Relaxed structures from a DFT study of interstitial Pd at the coherent twin boundary on (111) in Si (Fd-3m)

They can include metastable forms, forms that only their symmetry keeps from distorting, and reference structures, such as a clean host or a free molecule. Many lattices were held, and may come from another functional. Learned potentials proposed many of the starting structures, and made any amorphous part.

A periodic cell with the fault and a point defect at one site (1 Pd and 288 Si atoms), relaxed in r2SCAN:
289
Lattice="11.54 -6.6626 0 0 13.3252 0 0 0 37.7229" pbc="T T T"
Si 5.76 -3.327 2.327
Si 9.618 -3.332 2.336
Si 0 0 2.343
Si 3.846 -0.001 2.336
Si 7.693 -0.001 2.338
Si 1.923 3.33 2.336
Si 5.781 3.336 2.327
Si 9.617 3.332 2.336
Si 0 6.651 2.327
Si 3.847 6.662 2.339
Si 7.694 6.661 2.336
Si 1.924 9.995 2.337
Si 7.683 -4.436 3.1
Si 1.923 -1.11 3.126
Si 5.769 -1.109 3.123
Si 9.616 -1.113 3.123
Si 0 2.22 3.125
Si 3.858 2.226 3.1
Si 7.697 2.22 3.123
Si 1.925 5.55 3.124
Si 5.772 5.553 3.123
Si 9.618 5.553 3.125
Si 0 8.871 3.101
Si 3.844 8.883 3.124
Si 7.625 -4.403 5.448
Si 3.915 2.259 5.448
Si 0 8.805 5.448
Si 1.943 -1.122 5.476
Si 5.764 -1.103 5.48
Si 9.614 -1.12 5.48
Si 0 2.244 5.475
Si 7.703 2.223 5.479
Si 1.928 5.543 5.48
Si 9.597 5.541 5.475
Si 5.777 5.559 5.479
Si 3.837 8.886 5.48
Si 9.514 -5.492 6.239
Si 2.027 1.171 6.239
Si 0.001 10.985 6.239
Si 3.852 -2.223 6.274
Si 7.684 -2.206 6.267
Si 5.79 1.111 6.267
Si 9.609 1.094 6.267
Si 0.001 4.448 6.274
Si 7.69 4.439 6.274
Si 3.858 4.457 6.267
Si 1.932 7.757 6.267
Si 5.751 7.774 6.267
Pd 0 0 6.888
Si 9.592 -5.537 8.625
Si 3.848 -2.222 8.625
Si 7.691 -2.22 8.622
Si 1.95 1.125 8.626
Si 5.774 1.112 8.622
Si 9.618 1.108 8.622
Si 0.001 4.444 8.625
Si 3.85 4.442 8.622
Si 7.693 4.441 8.625
Si 1.923 7.77 8.622
Si 5.767 7.775 8.622
Si 0.001 11.076 8.626
Si 5.771 -3.332 9.413
Si 9.616 -3.322 9.415
Si 3.857 -0.004 9.416
Si 7.695 0 9.409
Si 1.925 3.341 9.416
Si 5.771 3.331 9.413
Si 9.61 3.326 9.416
Si 0.001 6.663 9.413
Si 3.847 6.662 9.409
Si 7.686 6.659 9.415
Si 1.931 9.989 9.416
Si 0.001 0.001 9.451
Si 5.772 -3.332 11.787
Si 9.619 -3.326 11.788
Si 0.001 0 11.822
Si 3.853 -0.003 11.788
Si 7.695 0 11.784
Si 1.924 3.336 11.788
Si 5.77 3.331 11.787
Si 9.613 3.33 11.788
Si 0.001 6.664 11.788
Si 3.847 6.662 11.784
Si 7.691 6.66 11.788
Si 1.929 9.992 11.788
Si 9.611 -5.548 12.577
Si 3.85 -2.223 12.578
Si 7.694 -2.22 12.575
Si 1.932 1.114 12.577
Si 5.773 1.11 12.575
Si 9.617 1.11 12.576
Si 0.001 4.444 12.578
Si 3.848 4.442 12.575
Si 7.692 4.441 12.578
Si 1.925 7.772 12.576
Si 5.769 7.772 12.575
Si 0.001 11.097 12.577
Si 9.617 -5.551 14.93
Si 3.85 -2.222 14.93
Si 7.695 -2.22 14.928
Si 1.927 1.111 14.93
Si 5.773 1.11 14.928
Si 9.619 1.11 14.928
Si 0.002 4.442 14.93
Si 3.849 4.442 14.928
Si 7.695 4.441 14.93
Si 1.926 7.771 14.928
Si 5.771 7.773 14.928
Si 0.002 11.102 14.93
Si 7.693 -4.441 15.713
Si 1.926 -1.111 15.711
Si 5.772 -1.11 15.713
Si 9.618 -1.111 15.713
Si 0.002 2.22 15.711
Si 3.851 2.221 15.713
Si 7.696 2.22 15.713
Si 1.926 5.551 15.713
Si 5.772 5.552 15.713
Si 9.619 5.552 15.711
Si 0.002 8.881 15.713
Si 3.848 8.882 15.713
Si 7.695 -4.442 18.068
Si 1.926 -1.111 18.066
Si 5.773 -1.111 18.068
Si 9.619 -1.111 18.068
Si 0.003 2.22 18.066
Si 3.85 2.22 18.068
Si 7.696 2.22 18.068
Si 1.926 5.551 18.068
Si 5.773 5.552 18.068
Si 9.619 5.552 18.066
Si 0.003 8.882 18.068
Si 3.849 8.882 18.068
Si 5.772 -3.332 18.852
Si 9.619 -3.332 18.851
Si 0.003 -0.001 18.851
Si 3.849 -0.001 18.851
Si 7.696 -0.001 18.852
Si 1.926 3.33 18.851
Si 5.773 3.331 18.852
Si 9.62 3.33 18.851
Si 0.003 6.661 18.852
Si 3.849 6.661 18.852
Si 7.696 6.662 18.851
Si 1.926 9.993 18.851
Si 5.772 -3.332 21.207
Si 9.619 -3.332 21.206
Si 0.002 0 21.206
Si 3.849 0 21.206
Si 7.696 0 21.207
Si 1.926 3.331 21.206
Si 5.773 3.331 21.207
Si 9.619 3.331 21.206
Si 0.002 6.662 21.207
Si 3.849 6.662 21.207
Si 7.696 6.662 21.206
Si 1.926 9.994 21.206
Si 9.619 -5.553 21.991
Si 3.849 -2.221 21.991
Si 7.696 -2.222 21.991
Si 1.925 1.11 21.99
Si 5.772 1.11 21.991
Si 9.619 1.11 21.991
Si 0.002 4.441 21.991
Si 3.849 4.441 21.991
Si 7.696 4.441 21.991
Si 1.926 7.773 21.991
Si 5.772 7.772 21.99
Si 0.002 11.104 21.99
Si 9.619 -5.552 24.345
Si 3.849 -2.221 24.345
Si 7.695 -2.221 24.345
Si 1.925 1.111 24.345
Si 5.772 1.111 24.345
Si 9.619 1.11 24.345
Si 0.002 4.442 24.345
Si 3.849 4.442 24.345
Si 7.695 4.442 24.345
Si 1.925 7.773 24.345
Si 5.772 7.773 24.345
Si 0.002 11.105 24.345
Si 7.695 -4.442 25.129
Si 1.925 -1.11 25.129
Si 5.772 -1.11 25.129
Si 9.619 -1.111 25.129
Si 0.002 2.221 25.129
Si 3.848 2.221 25.129
Si 7.695 2.221 25.129
Si 1.925 5.552 25.129
Si 5.772 5.552 25.129
Si 9.618 5.552 25.129
Si 0.002 8.884 25.129
Si 3.849 8.884 25.129
Si 7.695 -4.441 27.481
Si 1.926 -1.11 27.481
Si 5.772 -1.11 27.481
Si 9.619 -1.11 27.481
Si 0.002 2.222 27.481
Si 3.849 2.222 27.481
Si 7.696 2.221 27.481
Si 1.926 5.553 27.481
Si 5.772 5.553 27.481
Si 9.619 5.553 27.481
Si 0.002 8.884 27.481
Si 3.849 8.884 27.481
Si 5.772 -3.331 28.269
Si 9.618 -3.331 28.268
Si 0.002 0 28.268
Si 3.849 0.001 28.269
Si 7.695 0 28.268
Si 1.925 3.332 28.269
Si 5.772 3.332 28.269
Si 9.619 3.332 28.268
Si 0.002 6.663 28.269
Si 3.849 6.663 28.268
Si 7.695 6.663 28.268
Si 1.925 9.994 28.268
Si 5.771 -3.331 30.642
Si 9.618 -3.331 30.642
Si 0.002 0 30.64
Si 3.848 0.001 30.642
Si 7.695 0 30.641
Si 1.925 3.331 30.642
Si 5.772 3.332 30.642
Si 9.619 3.332 30.642
Si 0.002 6.663 30.642
Si 3.848 6.663 30.641
Si 7.695 6.663 30.642
Si 1.924 9.994 30.642
Si 7.695 -4.441 31.43
Si 1.925 -1.109 31.428
Si 5.772 -1.11 31.429
Si 9.618 -1.11 31.429
Si 0.002 2.221 31.428
Si 3.848 2.222 31.43
Si 7.696 2.221 31.429
Si 1.925 5.553 31.429
Si 5.772 5.553 31.429
Si 9.619 5.553 31.428
Si 0.002 8.884 31.43
Si 3.848 8.884 31.429
Si 7.695 -4.442 33.783
Si 1.923 -1.11 33.781
Si 5.771 -1.111 33.781
Si 9.618 -1.112 33.781
Si 0.001 2.219 33.781
Si 3.848 2.22 33.783
Si 7.695 2.22 33.781
Si 1.925 5.551 33.781
Si 5.772 5.552 33.781
Si 9.619 5.553 33.781
Si 0.001 8.883 33.783
Si 3.847 8.883 33.781
Si 9.618 -5.552 34.566
Si 3.846 -2.22 34.562
Si 7.694 -2.221 34.565
Si 1.924 1.11 34.567
Si 5.772 1.11 34.565
Si 9.618 1.11 34.565
Si 0.001 4.44 34.562
Si 3.849 4.442 34.565
Si 7.696 4.442 34.562
Si 1.925 7.772 34.565
Si 5.771 7.773 34.565
Si 0.001 11.105 34.567
Si 9.618 -5.553 36.922
Si 3.844 -2.22 36.916
Si 7.693 -2.221 36.92
Si 1.923 1.109 36.922
Si 5.772 1.11 36.92
Si 9.617 1.109 36.92
Si 0.001 4.437 36.915
Si 3.848 4.442 36.92
Si 7.698 4.443 36.915
Si 1.924 7.772 36.92
Si 5.77 7.773 36.92
Si 0.001 11.104 36.922
Si 5.766 -3.329 37.698
Si 9.617 -3.332 37.704
Si 0.001 0 37.709
Si 3.848 0 37.704
Si 7.694 -0.001 37.706
Si 1.925 3.331 37.704
Si 5.776 3.334 37.698
Si 9.618 3.33 37.704
Si 0.001 6.656 37.698
Si 3.847 6.662 37.706
Si 7.694 6.663 37.704
Si 1.924 9.993 37.704

A periodic cell with the fault and a point defect at one site (1 Pd and 288 Si atoms), relaxed in r2SCAN:
289
Lattice="11.54 -6.6626 0 0 13.3252 0 0 0 37.7229" pbc="T T T"
Pd 0.007 2.211 0.787
Si 5.771 -3.333 2.343
Si 3.852 -0.002 2.343
Si 7.695 0 2.343
Si 5.774 3.331 2.343
Si 9.618 3.328 2.343
Si 0.003 6.663 2.342
Si 3.85 6.663 2.343
Si 7.694 6.66 2.342
Si 1.926 9.991 2.343
Si 9.606 -3.324 2.357
Si 1.94 3.339 2.356
Si 0.003 13.306 2.356
Si 1.932 -1.114 3.129
Si 5.774 -1.112 3.129
Si 9.62 -1.106 3.129
Si 3.854 2.216 3.129
Si 7.696 2.22 3.128
Si 9.614 5.549 3.129
Si 1.925 5.557 3.129
Si 5.772 5.551 3.128
Si 0.002 8.883 3.128
Si 3.849 8.882 3.128
Si 7.692 8.878 3.129
Si 0.003 2.22 3.237
Si 1.927 -1.114 5.486
Si 5.772 -1.112 5.485
Si 9.618 -1.109 5.486
Si 3.852 2.22 5.485
Si 7.696 2.22 5.485
Si 9.618 5.549 5.485
Si 1.927 5.553 5.485
Si 5.772 5.551 5.484
Si 0.002 8.882 5.484
Si 3.849 8.882 5.485
Si 7.693 8.882 5.486
Si 0.002 2.22 5.561
Si 3.85 -2.223 6.271
Si 7.695 -2.222 6.269
Si 1.939 1.102 6.285
Si 5.774 1.109 6.271
Si 9.619 1.111 6.271
Si 3.849 4.441 6.269
Si 7.695 4.44 6.271
Si 0.002 4.455 6.285
Si 1.926 7.773 6.271
Si 5.771 7.771 6.271
Si 9.606 7.765 6.285
Si 0.002 11.103 6.269
Si 3.85 -2.223 8.624
Si 7.695 -2.222 8.623
Si 1.93 1.106 8.635
Si 5.773 1.109 8.624
Si 9.619 1.111 8.624
Si 0.002 4.447 8.635
Si 3.849 4.441 8.623
Si 7.694 4.44 8.624
Si 1.925 7.773 8.624
Si 5.771 7.771 8.624
Si 9.613 7.769 8.635
Si 0.002 11.103 8.623
Si 5.772 -3.333 9.412
Si 9.618 -3.332 9.413
Si 0.002 -0.002 9.413
Si 3.853 -0.004 9.417
Si 7.696 -0.001 9.411
Si 1.927 3.331 9.413
Si 5.772 3.33 9.412
Si 9.618 3.331 9.411
Si 0.002 6.667 9.417
Si 3.848 6.662 9.411
Si 7.691 6.659 9.417
Si 1.926 9.994 9.411
Si 5.772 -3.333 11.786
Si 9.618 -3.332 11.787
Si 0.002 -0.002 11.787
Si 3.851 -0.002 11.789
Si 7.696 -0.001 11.785
Si 1.926 3.331 11.786
Si 5.772 3.33 11.786
Si 9.618 3.331 11.785
Si 0.002 6.664 11.789
Si 3.848 6.662 11.785
Si 7.693 6.66 11.789
Si 1.925 9.994 11.785
Si 9.618 -5.554 12.573
Si 3.849 -2.223 12.574
Si 7.695 -2.222 12.573
Si 1.925 1.109 12.573
Si 5.773 1.109 12.574
Si 9.618 1.11 12.574
Si 0.002 4.441 12.573
Si 3.849 4.441 12.573
Si 7.695 4.439 12.574
Si 1.926 7.773 12.574
Si 5.77 7.772 12.574
Si 0.002 11.103 12.573
Si 9.619 -5.553 14.926
Si 3.849 -2.223 14.926
Si 7.695 -2.222 14.926
Si 1.925 1.109 14.926
Si 5.773 1.11 14.926
Si 9.618 1.11 14.926
Si 0.002 4.441 14.925
Si 3.849 4.441 14.926
Si 7.695 4.44 14.926
Si 1.926 7.772 14.926
Si 5.771 7.772 14.926
Si 0.002 11.103 14.926
Si 7.695 -4.443 15.709
Si 1.925 -1.112 15.709
Si 5.772 -1.112 15.709
Si 9.618 -1.111 15.709
Si 0.002 2.22 15.709
Si 3.849 2.22 15.709
Si 7.695 2.22 15.71
Si 1.925 5.551 15.709
Si 5.772 5.551 15.709
Si 9.618 5.551 15.709
Si 0.002 8.882 15.709
Si 3.848 8.882 15.71
Si 7.696 -4.443 18.063
Si 1.926 -1.112 18.063
Si 5.772 -1.112 18.064
Si 9.619 -1.112 18.063
Si 0.002 2.219 18.063
Si 3.849 2.219 18.063
Si 7.696 2.219 18.064
Si 1.926 5.551 18.063
Si 5.772 5.551 18.063
Si 9.619 5.551 18.063
Si 0.002 8.882 18.063
Si 3.849 8.882 18.064
Si 5.772 -3.333 18.848
Si 9.619 -3.333 18.847
Si 0.002 -0.001 18.847
Si 3.849 -0.001 18.847
Si 7.696 -0.002 18.848
Si 1.926 3.33 18.847
Si 5.772 3.33 18.848
Si 9.619 3.33 18.847
Si 0.002 6.661 18.847
Si 3.849 6.661 18.847
Si 7.696 6.661 18.847
Si 1.926 9.992 18.847
Si 5.773 -3.333 21.202
Si 9.619 -3.333 21.202
Si 0.003 -0.002 21.202
Si 3.849 -0.002 21.202
Si 7.696 -0.002 21.202
Si 1.926 3.33 21.202
Si 5.772 3.33 21.202
Si 9.619 3.33 21.202
Si 0.002 6.661 21.202
Si 3.849 6.661 21.202
Si 7.696 6.661 21.202
Si 1.926 9.992 21.202
Si 9.619 -5.554 21.986
Si 3.849 -2.222 21.986
Si 7.696 -2.222 21.986
Si 1.926 1.109 21.986
Si 5.772 1.109 21.986
Si 9.619 1.109 21.986
Si 0.002 4.44 21.986
Si 3.849 4.44 21.986
Si 7.696 4.44 21.986
Si 1.926 7.771 21.986
Si 5.772 7.771 21.986
Si 0.002 11.103 21.986
Si 9.619 -5.554 24.34
Si 3.849 -2.222 24.34
Si 7.696 -2.222 24.34
Si 1.926 1.109 24.34
Si 5.772 1.109 24.34
Si 9.619 1.109 24.34
Si 0.002 4.44 24.34
Si 3.849 4.44 24.34
Si 7.696 4.44 24.34
Si 1.926 7.771 24.34
Si 5.773 7.771 24.34
Si 0.003 11.103 24.34
Si 7.696 -4.443 25.123
Si 1.925 -1.112 25.123
Si 5.772 -1.112 25.123
Si 9.619 -1.112 25.123
Si 0.002 2.219 25.124
Si 3.849 2.219 25.123
Si 7.696 2.219 25.123
Si 1.926 5.55 25.123
Si 5.772 5.55 25.123
Si 9.619 5.55 25.123
Si 0.002 8.882 25.123
Si 3.849 8.882 25.123
Si 7.696 -4.443 27.475
Si 1.925 -1.112 27.475
Si 5.772 -1.112 27.476
Si 9.618 -1.112 27.475
Si 0.002 2.219 27.476
Si 3.849 2.22 27.476
Si 7.696 2.219 27.475
Si 1.926 5.55 27.475
Si 5.773 5.551 27.476
Si 9.62 5.55 27.475
Si 0.002 8.882 27.476
Si 3.849 8.882 27.475
Si 5.772 -3.333 28.263
Si 9.619 -3.333 28.263
Si 0.002 -0.002 28.264
Si 3.848 -0.001 28.261
Si 7.695 -0.001 28.263
Si 1.926 3.33 28.263
Si 5.773 3.33 28.263
Si 9.619 3.329 28.263
Si 0.002 6.66 28.261
Si 3.849 6.661 28.263
Si 7.697 6.661 28.261
Si 1.926 9.992 28.263
Si 5.771 -3.332 30.636
Si 9.618 -3.333 30.637
Si 0.002 -0.002 30.637
Si 3.846 0 30.634
Si 7.694 -0.001 30.636
Si 1.926 3.33 30.637
Si 5.773 3.33 30.636
Si 9.619 3.329 30.636
Si 0.002 6.658 30.633
Si 3.85 6.662 30.636
Si 7.698 6.663 30.634
Si 1.926 9.991 30.636
Si 7.695 -4.442 31.423
Si 5.769 -1.11 31.42
Si 9.618 -1.112 31.423
Si 0.002 2.22 31.424
Si 3.85 2.22 31.423
Si 7.696 2.219 31.425
Si 9.619 5.549 31.423
Si 1.927 5.551 31.423
Si 5.776 5.553 31.419
Si 0.002 8.878 31.419
Si 3.849 8.882 31.425
Si 1.925 12.212 31.423
Si 7.696 -4.443 33.776
Si 1.926 -1.113 33.776
Si 5.765 -1.108 33.771
Si 9.619 -1.112 33.776
Si 0.003 2.219 33.777
Si 3.85 2.219 33.776
Si 7.696 2.219 33.779
Si 9.619 5.55 33.776
Si 1.927 5.551 33.776
Si 5.78 5.555 33.77
Si 0.002 8.873 33.77
Si 3.849 8.882 33.779
Si 7.688 -2.218 34.548
Si 3.858 4.445 34.547
Si 0.003 11.093 34.546
Si 9.62 -5.554 34.558
Si 3.848 -2.222 34.563
Si 1.925 1.109 34.558
Si 5.772 1.11 34.563
Si 9.618 1.107 34.563
Si 0.003 4.439 34.558
Si 7.698 4.44 34.563
Si 1.927 7.77 34.563
Si 5.774 7.773 34.563
Si 7.642 -2.192 36.898
Si 1.94 1.1 36.908
Si 5.768 1.115 36.92
Si 9.617 1.1 36.919
Si 7.704 4.442 36.919
Si 0.004 4.457 36.908
Si 3.906 4.473 36.897
Si 1.93 7.764 36.919
Si 5.779 7.778 36.919
Si 9.607 7.762 36.908
Si 0.002 11.035 36.896
Si 3.842 11.104 36.92
Si 9.542 -3.287 37.675
Si 3.852 -0.002 37.711
Si 7.688 0.01 37.709
Si 5.789 3.33 37.709
Si 9.611 3.314 37.709
Si 2.007 3.377 37.673
Si 0.004 6.664 37.711
Si 3.859 6.675 37.709
Si 7.695 6.66 37.711
Si 1.934 9.978 37.709
Si 5.757 9.993 37.709
Si 0.004 13.227 37.672

A periodic cell with the fault and a point defect at one site (1 Pd and 288 Si atoms), relaxed in r2SCAN:
289
Lattice="11.54 -6.6626 0 0 13.3252 0 0 0 37.7229" pbc="T T T"
Si 9.62 -3.333 -0.002
Si 5.768 3.33 -0.002
Si 1.924 9.996 -0.003
Si 5.771 -3.331 2.349
Si 0.001 0 2.347
Si 3.847 0 2.347
Si 7.694 0 2.348
Si 1.924 3.331 2.347
Si 9.618 3.331 2.348
Si 0.001 6.662 2.348
Si 3.847 6.662 2.348
Si 7.694 6.662 2.348
Si 9.618 -3.332 2.351
Si 5.77 3.33 2.351
Si 1.924 9.995 2.351
Si 7.694 -4.442 3.133
Si 1.924 -1.109 3.133
Si 5.77 -1.11 3.132
Si 9.617 -1.11 3.133
Si 0.002 2.22 3.133
Si 3.847 2.22 3.133
Si 7.695 2.221 3.132
Si 1.924 5.552 3.132
Si 5.771 5.552 3.133
Si 9.618 5.552 3.132
Si 0.001 8.883 3.132
Si 3.847 8.883 3.133
Si 7.694 -4.442 5.487
Si 1.924 -1.11 5.487
Si 5.771 -1.11 5.487
Si 9.617 -1.11 5.487
Si 0.002 2.221 5.487
Si 3.847 2.221 5.487
Si 7.694 2.221 5.487
Si 1.924 5.552 5.487
Si 5.771 5.552 5.487
Si 9.618 5.552 5.486
Si 0.001 8.883 5.487
Si 3.848 8.883 5.487
Si 9.618 -5.552 6.27
Si 3.848 -2.221 6.27
Si 7.694 -2.221 6.27
Si 1.925 1.111 6.272
Si 5.771 1.111 6.27
Si 9.618 1.111 6.27
Si 0.001 4.442 6.27
Si 3.848 4.442 6.27
Si 7.695 4.442 6.27
Si 1.924 7.773 6.27
Si 5.771 7.773 6.271
Si 0.001 11.104 6.27
Si 9.617 -5.552 8.622
Si 3.848 -2.221 8.622
Si 7.694 -2.221 8.623
Si 1.924 1.11 8.623
Si 5.771 1.11 8.622
Si 9.618 1.11 8.623
Si 0.001 4.441 8.623
Si 3.848 4.441 8.623
Si 7.694 4.442 8.622
Si 1.924 7.773 8.623
Si 5.771 7.773 8.623
Si 0.001 11.104 8.622
Si 5.771 -3.331 9.41
Si 9.618 -3.331 9.41
Si 0.001 0 9.41
Si 3.848 0 9.41
Si 7.694 0 9.41
Si 1.924 3.331 9.41
Si 5.771 3.331 9.41
Si 9.618 3.331 9.409
Si 0.001 6.662 9.41
Si 3.848 6.662 9.41
Si 7.695 6.662 9.41
Si 1.925 9.994 9.41
Si 5.771 -3.331 11.783
Si 9.617 -3.331 11.783
Si 0.001 -0.001 11.783
Si 3.848 0 11.783
Si 7.694 0 11.783
Si 1.924 3.331 11.783
Si 5.771 3.331 11.784
Si 9.618 3.331 11.783
Si 0.001 6.662 11.783
Si 3.848 6.662 11.783
Si 7.695 6.662 11.783
Si 1.925 9.993 11.783
Si 9.618 -5.553 12.57
Si 3.847 -2.221 12.57
Si 7.694 -2.221 12.57
Si 1.924 1.11 12.569
Si 5.771 1.11 12.57
Si 9.618 1.11 12.569
Si 0.001 4.441 12.57
Si 3.847 4.441 12.57
Si 7.695 4.441 12.57
Si 1.924 7.772 12.57
Si 5.771 7.773 12.569
Si 0.001 11.104 12.57
Si 9.618 -5.553 14.922
Si 3.847 -2.221 14.922
Si 7.693 -2.221 14.923
Si 1.924 1.11 14.921
Si 5.771 1.11 14.922
Si 9.618 1.11 14.921
Si 0.001 4.441 14.922
Si 3.847 4.441 14.922
Si 7.695 4.442 14.923
Si 1.924 7.772 14.923
Si 5.771 7.773 14.921
Si 0.001 11.104 14.922
Si 7.694 -4.442 15.704
Si 1.924 -1.11 15.705
Si 5.77 -1.11 15.707
Si 9.617 -1.111 15.705
Si 0.001 2.22 15.705
Si 3.847 2.22 15.705
Si 7.694 2.22 15.705
Si 1.924 5.551 15.707
Si 5.77 5.552 15.704
Si 9.618 5.552 15.707
Si 0.001 8.883 15.704
Si 3.847 8.883 15.704
Si 7.694 -4.443 18.058
Si 1.924 -1.109 18.06
Si 5.769 -1.111 18.062
Si 9.617 -1.111 18.058
Si 0.001 2.22 18.06
Si 3.846 2.22 18.059
Si 7.693 2.22 18.058
Si 1.923 5.551 18.062
Si 5.77 5.552 18.058
Si 9.618 5.552 18.062
Si 0 8.884 18.058
Si 3.847 8.884 18.058
Si 5.771 -3.333 18.843
Si 9.618 -3.332 18.84
Si 0.001 0 18.848
Si 3.845 0 18.847
Si 7.694 -0.001 18.843
Si 1.923 3.329 18.847
Si 5.769 3.33 18.84
Si 9.616 3.33 18.843
Si 0 6.663 18.843
Si 3.847 6.663 18.842
Si 7.692 6.662 18.843
Si 1.923 9.995 18.84
Si 5.772 -3.333 21.197
Si 9.619 -3.333 21.194
Si 0.002 0 21.204
Si 3.845 0 21.203
Si 7.696 -0.002 21.197
Si 1.923 3.329 21.203
Si 5.768 3.329 21.193
Si 9.614 3.329 21.197
Si 0 6.665 21.197
Si 3.847 6.665 21.197
Si 7.691 6.661 21.197
Si 1.923 9.996 21.193
Si 3.849 -2.223 21.979
Si 7.697 -2.224 21.978
Si 1.923 1.11 22.001
Si 5.772 1.109 21.979
Si 9.616 1.11 21.986
Si 0 4.444 21.979
Si 3.847 4.444 21.979
Si 7.689 4.438 21.978
Si 11.537 4.439 21.979
Si 1.923 7.778 21.978
Si 5.77 7.772 21.985
Si 9.613 7.771 21.979
Si 9.613 -5.55 24.332
Si 7.701 -2.226 24.331
Si 11.536 -2.219 24.331
Si 5.774 1.113 24.332
Si 9.617 1.11 24.342
Si 3.851 4.444 24.331
Si 7.686 4.437 24.331
Si 1.923 7.782 24.331
Si 5.77 7.773 24.342
Si 0 11.099 24.332
Si 3.846 11.1 24.332
Si 1.923 1.11 24.361
Si 11.529 -4.436 25.121
Si 5.776 -1.114 25.098
Si 9.617 -1.11 25.127
Si 3.857 2.227 25.121
Si 7.693 2.22 25.127
Si 9.61 5.548 25.098
Si 1.923 5.559 25.098
Si 5.77 5.553 25.127
Si -0.001 8.883 25.127
Si 3.847 8.883 25.127
Si 7.692 8.882 25.127
Si 1.923 12.202 25.121
Si 5.841 -1.15 27.444
Si 9.547 5.512 27.443
Si 1.924 5.635 27.443
Si 11.475 -4.404 27.463
Si 9.623 -1.11 27.483
Si 7.692 2.216 27.483
Si 11.535 2.225 27.483
Si 3.91 2.258 27.463
Si 5.764 5.554 27.483
Si 3.85 8.889 27.483
Si 7.694 8.878 27.483
Si 1.924 12.141 27.463
Si 9.592 -3.318 28.294
Si 3.972 -0.073 28.279
Si 7.71 0.002 28.273
Si 11.531 0.013 28.273
Si 5.793 3.344 28.293
Si 9.609 3.317 28.273
Si 1.923 3.477 28.278
Si 11.414 6.59 28.279
Si 3.856 6.677 28.273
Si 7.677 6.663 28.273
Si 1.922 9.966 28.294
Si 5.776 9.98 28.273
Pd 1.922 1.111 28.372
Si 0.002 6.665 30.65
Si 3.845 6.665 30.65
Si 5.773 -3.331 30.65
Si 9.616 -3.33 30.663
Si 3.875 -0.016 30.657
Si 7.695 -0.003 30.65
Si 5.771 3.332 30.662
Si 9.613 3.332 30.65
Si 1.923 3.364 30.656
Si 11.512 6.646 30.657
Si 7.692 6.66 30.65
Si 1.923 9.993 30.663
Si 1.924 -1.106 31.43
Si 9.619 -1.107 31.441
Si 0.004 2.219 31.429
Si 3.843 2.219 31.429
Si 7.695 2.218 31.441
Si 11.537 2.222 31.441
Si 5.768 5.555 31.441
Si 3.851 8.884 31.441
Si 7.693 8.88 31.441
Si 5.787 -1.12 31.462
Si 9.6 5.543 31.462
Si 1.924 5.572 31.462
Si 1.923 -1.11 33.784
Si 5.779 -1.116 33.809
Si 9.618 -1.109 33.795
Si 0.001 2.22 33.784
Si 3.846 2.22 33.784
Si 7.693 2.219 33.795
Si 11.538 2.221 33.795
Si 9.608 5.547 33.809
Si 1.924 5.562 33.809
Si 5.768 5.553 33.794
Si 3.849 8.884 33.794
Si 7.693 8.881 33.795
Si 9.618 -5.552 34.576
Si 3.846 -2.22 34.576
Si 7.7 -2.225 34.585
Si 1.923 1.11 34.571
Si 5.769 1.111 34.576
Si 9.617 1.11 34.58
Si 0.001 4.441 34.576
Si 3.847 4.44 34.576
Si 7.686 4.438 34.585
Si 1.923 7.781 34.585
Si 5.77 7.773 34.58
Si 0.001 11.105 34.577
Si 9.618 -5.552 36.931
Si 3.846 -2.221 36.931
Si 7.697 -2.223 36.938
Si 1.924 1.11 36.927
Si 5.77 1.111 36.931
Si 9.617 1.11 36.934
Si 0 4.441 36.931
Si 3.847 4.441 36.931
Si 7.69 4.439 36.937
Si 1.924 7.777 36.937
Si 5.77 7.773 36.934
Si 0.001 11.104 36.932
Si 5.771 -3.331 37.717
Si 0.001 0 37.715
Si 3.846 0 37.714
Si 7.693 0 37.716
Si 1.924 3.33 37.715
Si 9.617 3.332 37.716
Si 0.001 6.662 37.717
Si 3.847 6.662 37.716
Si 7.694 6.662 37.716
